Relaxed structures: amorphous As39Sb20Se24.6Te16.4

A learned potential made each cell by melting and quenching, and set its density. DFT then relaxed only the atoms.

A cell of the glass (As32Sb16Se20Te13), relaxed in r2SCAN-D3:
81
Lattice="13.5291 0 0 0 13.5291 0 0 0 13.5291" pbc="T T T"
As 10.525 5.134 0.349
Sb 7.782 12.98 0.419
As 7.155 9.063 0.533
Te 10.565 10.069 0.542
As 12.296 8.123 0.576
As 3.687 8.97 1.072
Se 5.287 12.619 1.212
As 5.57 7.26 1.314
Se 8.794 1.681 1.504
As 11.849 0.396 1.614
Sb 6.899 3.411 1.612
As 10.339 7.187 1.751
Te 1.821 1.142 2.005
As 0.275 12.567 2.205
Se 0.283 6.232 3.098
As 10.595 12.567 3.277
Se 8.075 4.443 3.701
As 4.412 3.761 3.848
As 11.488 6.418 3.827
Sb 5.8 10.015 3.795
Se 7.853 8.368 3.933
Se 5.272 1.529 4.273
Te 3.028 11.771 4.395
Te 11.701 2.439 4.493
As 3.576 7.018 4.522
Sb 1.159 8.268 4.458
As 12.766 12.152 4.458
As 9.59 0.898 4.556
Se 11.645 8.662 4.63
As 3.05 0.847 4.989
Sb 9.222 10.22 5.089
Se 6.966 11.838 5.152
Te 2.207 3.722 5.336
Sb 6.176 5.164 5.404
As 13.25 0.708 5.654
Se 4.724 8.727 5.811
Se 9.23 6.043 6.294
As 3.038 5.84 6.649
As 9.896 12.98 6.619
As 12.526 5.972 6.823
As 1.082 7.293 7.001
As 6.56 3.083 7.108
Sb 3.865 11.553 7.078
Sb 9.217 3.544 7.191
Se 3.344 0.53 7.392
Se 11.953 0.2 7.606
As 9.158 9.676 7.747
Sb 11.856 9.677 7.743
Se 12.972 3.828 7.784
Se 1.519 10.456 7.799
As 8.184 0.301 8.175
As 9.184 7.239 8.374
As 11.667 7.221 8.777
Sb 6.946 11.494 8.884
Te 4.657 8.123 9.121
Te 6.544 3.987 9.608
As 0.643 11.942 9.557
As 9.156 4.503 9.736
Sb 2.008 8.665 10.069
Se 2.362 5.126 10.235
Se 12.415 10.401 10.229
Sb 9.655 0.329 10.395
Sb 13.45 4.172 10.369
Sb 3.456 2.707 10.504
Te 5.296 13.326 10.534
Se 10.43 2.814 10.861
Te 0.823 1.56 10.987
As 2.533 11.134 10.971
Te 8.31 10.843 11.292
As 5.597 8.213 11.515
Sb 7.285 1.283 11.783
As 8.017 8.202 11.872
Se 11.665 6.531 12.311
As 4.945 6.19 12.712
Te 2.502 7.311 12.878
Se 4.224 2.72 12.962
Te 7.97 5.076 13.003
As 5.162 10.245 13.026
Te 11.401 12.498 12.991
Se 1.678 11.148 13.191
Sb 3.224 0.107 13.275

A cell of the glass (As30Sb16Se19Te13), relaxed in r2SCAN-D3:
78
Lattice="13.3737 0 0 0 13.3737 0 0 0 13.3737" pbc="T T T"
As 6.154 12.963 0.131
Sb 2.484 0.095 0.25
As 10.323 6.455 0.309
Se 0.015 1.343 0.547
Te 2.62 5.304 0.613
As 12.822 6.315 0.773
Sb 11.992 11.903 1.011
As 7.96 11.435 1.167
Se 6.439 9.553 1.509
As 4.783 6.217 1.714
Se 10.517 9.715 1.762
Te 2.741 10.702 1.919
Se 7.675 1.684 2.346
Te 3.858 2.21 2.277
Se 11.192 3.546 2.633
Se 10.964 13.214 3.021
Sb 12.894 1.583 3.062
Sb 7.52 4.167 3.096
Sb 13.152 7.294 3.32
As 1.186 12.182 3.344
As 4.821 4.389 3.442
Se 8.083 11.801 3.595
As 7.318 9.534 3.82
Te 10.11 6.693 4.047
Te 2.753 7.855 3.956
As 4.882 12.316 3.967
Se 0.586 4.924 4.17
Se 13.08 10.773 4.632
As 3.128 1.863 4.887
As 5.19 10.085 4.999
Sb 11.169 4.335 5.122
As 2.808 12.792 5.147
Sb 5.634 1.044 5.525
Te 8.47 3.067 5.509
Se 6.233 6.399 5.472
Sb 1.668 9.642 5.89
Sb 2.089 5.852 6.126
Sb 8.85 7.871 6.319
Se 0.38 7.641 6.945
Se 10.867 9.376 6.976
Te 8.84 13.088 7.026
Sb 11.61 0.436 7.105
Te 6.375 10.328 7.345
Sb 6.954 4.884 7.37
As 2.831 1.669 7.747
As 9.484 5.776 7.874
Se 0.482 4.249 7.972
Te 5.181 0.753 8.34
Se 1.245 0.029 8.36
As 4.075 10.282 8.527
Sb 9.616 10.91 8.618
As 3.777 7.836 8.773
Se 12.014 11.874 8.792
Te 11.209 2.664 8.908
As 2.43 3.629 9.144
As 5.896 6.948 9.572
As 9.443 7.018 10.022
Se 9.067 1.805 10.14
As 11.897 7.228 10.165
Sb 0.009 0.614 10.608
As 2.525 8.252 10.835
As 4.387 11.299 10.819
As 5.005 5.091 10.948
As 1.531 2.783 11.272
Te 6.974 11.795 11.3
As 10.734 5.468 11.455
As 2.702 5.893 11.464
As 11.866 9.216 11.596
Se 3.62 1.723 11.786
Sb 6.588 8.409 11.801
Se 1.242 12.002 11.851
As 4.117 9.34 12.307
Se 10.351 12.489 12.389
Sb 9.845 1.654 12.605
As 9.891 8.768 13.026
Te 6.585 5.677 13.081
Te 0.298 8.667 13.339
As 7.217 1.822 13.367

A cell of the glass (As32Sb16Se20Te13), relaxed in r2SCAN-D3:
81
Lattice="13.5291 0 0 0 13.5291 0 0 0 13.5291" pbc="T T T"
As 6.288 9.872 0.003
Se 4.238 5.019 0.219
As 3.026 13.313 0.246
Te 11.799 6.69 0.699
Se 4.407 8.608 0.812
Sb 12.4 1.008 1.097
Sb 1.881 4.298 1.21
Te 9.569 0.924 1.547
Sb 0.045 8.326 2.09
Se 2.926 1.003 2.381
As 7.613 8.511 2.465
As 12.8 3.228 2.677
Se 3.179 10.824 2.743
Se 13.295 12.689 2.812
As 10.024 8.739 2.917
Te 1.879 6.431 3.022
Sb 5.486 1.613 3.111
Se 10.562 3.692 3.367
Te 6.886 6.207 3.428
Se 9.923 11.089 3.41
Sb 4.148 8.925 4.357
Sb 2.956 12.648 4.519
As 0.186 2.079 4.628
As 12.176 0.161 4.652
Se 4.124 3.218 4.654
As 12.143 6.793 4.785
As 5.604 13.003 4.76
Se 7.733 2.748 4.903
As 10.05 8.008 5.272
As 10.927 4.762 5.461
Sb 6.727 9.795 5.53
Se 13.124 10.36 5.807
Sb 10.543 10.575 5.916
Sb 7.216 6.981 6.135
Se 3.072 10.318 6.322
As 0.056 12.645 6.417
Sb 9.476 1.65 6.539
As 12.728 3.363 6.469
Sb 5.812 3.094 6.618
As 1.05 4.995 6.593
Te 4.391 6.696 6.818
As 5.525 0.389 7.032
As 13.234 7.008 6.972
As 7.825 13.125 7.374
As 5.166 10.477 7.612
Te 1.976 1.688 8.039
Se 12.021 13.213 8.2
As 11.181 6.717 8.32
Te 8.353 9.513 8.498
Te 8.844 3.363 8.632
As 4.588 8.382 8.799
Sb 1.299 4.221 9.157
As 11.867 10.024 9.399
As 11.017 4.533 9.546
Te 1.88 12.01 9.587
As 0.259 0.504 9.69
Se 7.53 13.308 9.744
Te 1.271 7.721 9.774
Te 3.993 4.515 9.934
As 6.725 8.275 10.133
As 12.194 7.731 10.345
As 9.736 12.914 10.66
Sb 4.27 1.842 10.824
As 9.852 10.364 10.758
As 0.17 10.624 10.998
Se 9.544 5.711 11.07
Se 5.866 10.251 11.194
Se 7.684 2.517 11.822
Se 2.204 1.679 12.433
As 1.71 7.329 12.37
As 12.972 12.515 12.374
Se 11.596 2.941 12.474
As 4.215 7.073 12.519
Sb 13.479 5.089 12.648
As 5.666 2.321 13.102
Sb 9.372 4.039 13.155
Sb 8.827 12.519 13.192
Te 11.199 10.918 13.378
Se 5.444 13.368 13.42
Te 8.057 7.945 13.451
Se 1.177 9.347 13.499

A cell of the glass (As30Sb16Se19Te13), relaxed in r2SCAN-D3:
78
Lattice="13.3737 0 0 0 13.3737 0 0 0 13.3737" pbc="T T T"
Te 6.452 6.15 0.132
Te 2.33 1.1 0.298
Se 9.323 0.04 0.497
Sb 0.097 2.814 0.668
As 10.579 4.599 1.037
As 7.552 11.915 1.055
As 1.551 5.038 1.204
As 6.57 2.228 1.382
Te 1.324 9.649 1.402
Se 5.693 0.041 1.571
Se 10.973 10.625 1.716
Sb 11.65 6.951 1.761
As 3.364 8.066 1.925
As 3.436 3.708 2.068
Te 7.793 8.401 2.265
As 8.546 4.79 2.531
As 12.193 12.397 2.764
Sb 5.269 9.745 2.88
As 0.372 5.91 3.143
Te 8.464 2.278 3.275
As 1.07 11.34 3.415
As 9.757 9.618 3.604
Te 4.639 5.125 3.928
Se 2.021 1.75 4.043
Se 12.518 4.083 4.195
As 8.792 11.784 4.334
Sb 2.881 7.319 4.51
As 9.096 5.474 4.877
Sb 4.521 1.278 4.973
Se 0.545 9.653 5.05
As 11.127 12.315 5.041
Se 4.851 8.83 5.275
Se 4.07 12.088 5.345
As 11.201 1.443 5.427
As 11.444 5.733 5.626
As 7.986 7.482 5.938
Sb 1.453 3.099 6.193
As 7.765 3.898 6.196
Te 7.041 0.601 6.946
Te 10.102 8.674 6.91
Sb 1.348 11.098 7.073
Sb 8.813 11.368 7.055
Te 13.045 1.136 7.284
Sb 9.652 2.38 7.457
Te 3.803 2.281 7.583
As 11.354 4.446 7.695
Te 1.769 5.981 7.666
As 7.537 5.801 7.776
Sb 5.036 12.182 7.828
Se 6.666 10.176 7.86
Se 3.192 9.55 8.177
Se 12.978 9.928 8.701
As 9.754 5.912 8.894
As 3.677 5.219 9.024
Se 1.768 13.155 9.891
Sb 12.041 12.701 10.213
Se 6.845 3.73 10.305
Sb 1.593 9.302 10.257
Se 9.56 11.78 10.331
Se 8.325 8.337 10.473
As 9.252 4.077 10.584
As 7.32 1.384 10.779
Se 5.168 0.3 11.005
Sb 3.064 1.871 11.022
Sb 5.956 7.558 11.116
Sb 13.228 3.313 11.252
As 11.947 5.795 11.252
Te 2.712 5.69 11.448
Se 11.372 1.507 11.58
As 1.838 11.592 11.707
As 9.147 10.047 11.972
As 7.035 11.395 12.032
Se 12.858 11.345 12.268
As 9.705 5.791 12.383
Te 5 9.824 12.544
Se 12.886 7.28 12.864
As 8.288 2.01 13.022
Sb 4.588 4.094 12.96

A cell of the glass (As32Sb16Se20Te13), relaxed in r2SCAN-D3:
81
Lattice="13.5291 0 0 0 13.5291 0 0 0 13.5291" pbc="T T T"
Se 5.63 12.512 0.353
Se 5.572 8.258 0.644
As 0.551 2.017 0.711
Te 10.775 4.381 0.816
As 11.512 6.897 0.775
Sb 2.705 11.371 0.945
As 2.956 1.517 1.075
Se 0.578 9.812 1.245
As 4.367 5.302 1.306
Sb 2.294 7.091 1.294
As 11.669 12.477 1.38
Te 6.919 2.273 1.697
As 8.127 7.201 1.873
Se 8.421 9.608 1.963
Se 10.729 0.983 2.08
Sb 7.569 13.076 2.139
Sb 4.946 10.023 2.341
As 3.188 3.492 2.548
Te 0.489 5.6 2.939
As 10.414 6.989 2.988
Sb 13.178 1.468 3.291
As 10.434 9.441 3.297
As 4.664 6.389 3.51
As 13.113 12.201 3.54
As 5.195 2.668 3.662
As 3.381 8.506 3.956
Te 7.133 6.653 4.225
As 9.572 3.347 4.469
Te 2.321 12.012 4.497
Te 6.264 12.528 4.505
Se 11.933 3.22 4.942
Se 1.492 2.12 5.058
Sb 3.932 0.715 5.151
As 1.605 6.295 5.204
Se 11.427 12.674 5.214
As 3.696 4.92 5.255
Se 9.4 9.405 5.493
As 8.696 1.406 5.79
Sb 13.511 9.075 6.05
As 8.922 4.802 6.433
As 3.827 8.716 6.43
As 7.045 3.133 6.457
Te 11.774 6.901 6.56
Se 5.902 9.845 6.732
As 0.192 5.207 6.924
As 4.701 6.391 6.948
Sb 11.228 10.673 6.855
Sb 10.588 1.558 7.654
Sb 0.385 1.344 8.177
Se 10.344 4.079 8.223
Sb 7.158 8.186 8.334
Se 3.012 0.935 8.4
As 2.591 12.062 8.541
As 3.301 5.251 8.624
Te 0.987 8.937 8.702
Se 0.158 12.31 8.706
Te 6.244 2.77 8.963
As 1.118 6.297 8.968
Se 9.038 0.678 9.507
Se 8.515 9.981 9.597
As 6.793 5.173 9.809
Se 5.079 8.286 9.966
Te 5.557 12.655 10.139
Sb 10.746 12.483 10.439
Se 13.365 2.265 10.637
As 4.582 6.011 10.618
Se 10.825 6.574 10.776
As 3.049 12.346 10.993
Sb 10.239 4.17 11.538
Sb 6.912 10.585 11.635
As 11.791 0.968 11.935
As 3.271 10.201 12.148
Sb 0.511 9.353 12.192
Te 7.546 4.723 12.255
Te 1.132 6.548 12.324
Sb 6.119 1.191 12.432
Se 3.706 2.237 12.427
Se 11.274 9.742 12.4
As 9.898 7.837 12.626
Te 8.947 12.383 12.596
As 13.46 13.319 13.335

A cell of the glass (As32Sb16Se20Te14), relaxed in r2SCAN-D3:
82
Lattice="13.5965 0 0 0 13.5965 0 0 0 13.5965" pbc="T T T"
Te 12.229 4.51 0.243
Se 9.072 2.373 0.271
As 2.416 4.896 0.382
As 4.89 5.231 0.6
Se 12.969 8.539 0.609
As 11.359 2.064 0.875
Te 9.171 6.91 1.275
Se 10.747 12.549 1.304
Sb 6.041 13.41 1.356
Te 1.737 11.354 1.715
Se 5.548 10.902 1.897
As 6.972 7.898 2.393
Sb 7.621 2.849 2.463
Te 3.709 2.252 2.806
Sb 0.79 8.789 2.808
As 7.713 10.299 2.767
Se 3.029 7.663 2.989
As 8.06 0.233 3.191
Te 0.499 2.469 3.279
As 11.429 2.568 3.278
Se 12.999 6.435 3.273
As 12.2 12.39 3.262
Sb 1.661 5.226 3.518
Te 9.595 4.481 3.683
Sb 11.069 10.009 3.79
As 4.915 5.497 4.317
As 5.455 3.068 4.55
Te 7.185 6.758 4.734
Sb 10.642 0.426 4.79
Se 3.706 10.714 5.139
Sb 1.953 12.587 5.135
As 6.657 13.161 5.124
As 13.167 9.163 5.233
As 7.279 10.726 5.203
As 9.668 10.763 5.958
As 2.333 2.209 6.217
As 1.714 5.81 6.285
Se 8.64 2.617 6.492
As 0.032 11.258 6.469
Se 12.378 1.196 6.638
As 2.76 8.966 6.604
As 4.128 5.538 6.687
As 4.517 3.106 6.886
Se 9.454 8.563 6.972
Sb 8.221 0.184 7.341
Se 2.628 0.134 7.381
As 7.22 4.118 7.709
Te 0.955 3.833 7.765
As 10.785 4.873 7.951
As 11.614 8.828 7.977
Se 1.442 10.266 8.128
Te 4.706 8.523 8.325
Sb 11.793 13.066 8.51
Sb 5.272 11.221 8.697
Se 6.203 0.796 8.884
Se 8.741 5.717 8.856
As 12.325 6.576 8.853
As 7.218 2.787 9.779
Se 7.514 10.539 9.805
Sb 11.801 3.343 9.961
Se 0.328 13.331 10.05
Se 11.136 9.966 10.076
As 3.467 2.346 10.178
Te 10.155 1.068 10.261
Se 2.038 6.05 10.433
As 5.209 4.011 10.613
As 9.755 8.159 10.86
Te 3.756 11.565 11.122
As 11.82 6.869 11.277
Sb 1.614 3.725 11.61
As 10.551 4.8 11.829
As 12.894 0.637 12.04
Sb 4.133 0.645 12.147
Sb 6.518 10.481 12.246
Se 5.124 7.085 12.668
Sb 2.506 7.269 12.677
Te 7.672 13.004 12.673
As 11.82 12.114 12.787
Se 5.914 3.495 12.877
Sb 0.416 10.586 12.964
Te 9.328 9.252 13.26
Te 1.642 0.8 13.477
